Relaxed point defects in Y12Cu5In (Immm)

Each is one defect in a periodic cell, named by the atoms that it adds and removes. Nearby atoms may have rearranged, and its site needn't be the most stable one. Unless it was free, the lattice is the bulk crystal's, which may come from another functional.

One Y vacancy (Cu15In3Y35), relaxed in PBEsol:
53
Lattice="0 9.5536 0 0 0 -10.0025 -14.0149 -23.8839 15.0037" pbc="T T T"
Y -2.743 -0.001 -6.815
Cu -4.538 -5.023 -4.994
Y -1.979 -3.018 -5.024
Cu -4.672 -1.187 -4.987
Cu -4.656 1.439 -4.991
Y -1.988 3.044 -5.027
Cu -0.012 4.88 -3.8
Y -2.797 -0.012 -3.193
Y -4.725 -2.99 -2.87
Y -4.703 -6.634 -2.645
Y -1.846 4.766 -1.785
Y -7.599 -4.763 -1.706
Cu -4.683 0.05 -1.225
Y -6.81 -7.832 0.01
In -4.686 -4.721 0.002
Y -2.655 -1.755 0.002
Y -6.542 -1.725 -0.003
Cu -0.204 -0.073 -0.03
Y -2.56 1.706 0.019
Cu -0.001 6.182 -0.013
Cu -4.657 0.066 1.215
Y -7.502 -4.733 1.777
Y -1.816 4.748 1.773
Y -9.314 -11.265 2.077
Y -9.357 -7.673 2.352
Y -4.69 -6.624 2.658
Y -4.706 -2.969 2.884
Y -12.175 -19.081 3.205
Y -6.523 -9.546 3.237
Cu -9.394 -14.337 3.745
Y -11.401 -15.953 4.93
Y -11.242 -12.538 4.889
Cu -13.974 -20.476 5.002
Y -7.542 -12.561 5.044
In -9.359 -9.634 4.995
Y -7.292 -6.407 5.021
Cu -9.543 -14.289 6.366
Y -12.149 -19.118 6.728
Y -6.61 -9.584 6.812
Y -13.732 -22.183 7.271
Y -13.848 -16.098 7.292
Y -9.442 -7.638 7.547
Y -9.523 -11.58 8.002
Cu -11.157 -14.807 8.242
Cu -13.987 -18.991 8.763
Y -11.946 -17.254 9.945
Cu -9.345 -15.903 9.934
Cu -9.454 -9.292 9.904
In -13.938 -14.308 9.981
Y -12.147 -11.149 10.03
Y -11.016 -14.186 11.398
Y -13.933 -22.098 12.736
Y -13.953 -16.12 12.678

One Cu vacancy (Cu14In3Y36), relaxed in PBEsol:
53
Lattice="0 9.5536 0 0 0 -10.0025 -14.0149 -23.8839 15.0037" pbc="T T T"
Y -2.827 0 -6.781
Y -2.048 -3.056 -4.999
Y -2.048 3.056 -4.999
Cu -0.002 4.777 -3.803
Y -2.84 0 -3.222
Y -4.696 -6.591 -2.699
Y -4.696 -2.963 -2.699
Y -7.566 -4.777 -1.816
Y -1.845 4.777 -1.779
Cu -4.684 0 -1.206
Y -6.728 -11.29 0.006
Y -6.728 -7.817 0.006
In -4.714 -4.777 0
Y -2.624 -1.721 0.003
Y -2.624 1.721 0.003
Cu -9.343 -9.554 0.074
Cu -4.67 0 1.198
Y -1.831 4.777 1.779
Y -7.556 -4.777 1.852
Y -9.343 -11.378 2.327
Y -9.343 -7.729 2.327
Y -4.679 -6.591 2.706
Y -4.679 -2.962 2.706
Y -12.174 -19.107 3.213
Y -6.512 -9.554 3.213
Cu -9.343 -14.33 4.03
Cu -14.011 -20.474 4.999
Cu -14.011 -17.74 4.999
Y -11.393 -16.058 5.009
Cu -13.937 -14.33 5.008
Y -11.393 -12.603 5.009
In -9.343 -9.554 5.009
Y -7.294 -6.504 5.009
Cu -4.749 -4.777 5.008
Y -7.294 -3.049 5.009
Cu -4.675 -1.367 4.999
Cu -4.675 1.367 4.999
Y -12.171 -19.107 6.767
Y -6.515 -9.554 6.767
Y -13.99 -22.07 7.303
Y -13.99 -16.144 7.303
Y -9.343 -11.307 7.761
Y -9.343 -7.8 7.761
Y -11.121 -14.33 8.186
Cu -14.002 -19.107 8.797
Y -11.958 -17.371 10.009
Cu -9.343 -15.684 9.997
In -13.973 -14.33 10.003
Cu -9.343 -12.977 9.997
Y -11.958 -11.29 10.009
Y -11.131 -14.33 11.854
Y -14.007 -22.069 12.708
Y -14.007 -16.145 12.708

One In vacancy (Cu15In2Y36), relaxed in PBEsol:
53
Lattice="0 9.5536 0 0 0 -10.0025 -14.0149 -23.8839 15.0037" pbc="T T T"
Y -0.001 1.819 -7.705
Y -0.001 7.735 -7.705
Y -2.838 0 -6.788
Cu 0.001 4.777 -6.198
Cu -4.63 -4.777 -5.001
Y -2.047 -3.055 -5.001
Y -2.047 3.055 -5.001
In 0.001 9.554 -5.001
Cu 0.001 4.777 -3.804
Y -2.838 0 -3.214
Y -4.671 -6.596 -2.704
Y -4.671 -2.958 -2.704
Y -0.001 1.819 -2.297
Y -0.001 7.735 -2.297
Y -7.517 -4.777 -1.779
Y -1.834 4.777 -1.787
Cu -4.672 0 -1.197
Y -6.73 -11.278 0
Y -6.73 -7.829 0
In -4.673 -4.777 0
Y -2.625 -1.722 0
Cu -0.042 0 0
Y -2.625 1.722 0
Cu -4.672 0 1.197
Y -7.517 -4.777 1.779
Y -1.834 4.777 1.787
Y -9.343 -11.381 2.285
Y -9.343 -7.726 2.285
Y -4.671 -6.596 2.704
Y -4.671 -2.958 2.704
Y -12.204 -19.107 3.196
Y -6.482 -9.554 3.196
Cu -9.343 -14.33 3.805
Cu -14.004 -20.467 5.001
Cu -14.004 -17.747 5.001
Y -11.438 -16.005 5.001
Y -11.438 -12.656 5.001
Y -7.249 -6.451 5.001
Y -7.249 -3.102 5.001
Cu -4.682 -1.36 5.001
Cu -4.682 1.36 5.001
Cu -9.343 -14.33 6.198
Y -12.204 -19.107 6.806
Y -6.482 -9.554 6.806
Y -9.343 -11.381 7.717
Y -9.343 -7.726 7.717
Y -11.17 -14.33 8.223
Y -11.957 -17.383 10.002
Cu -9.343 -15.718 10.002
Cu -9.343 -12.943 10.002
Y -11.957 -11.278 10.002
Cu -9.343 -9.554 10.002
Y -11.17 -14.33 11.782
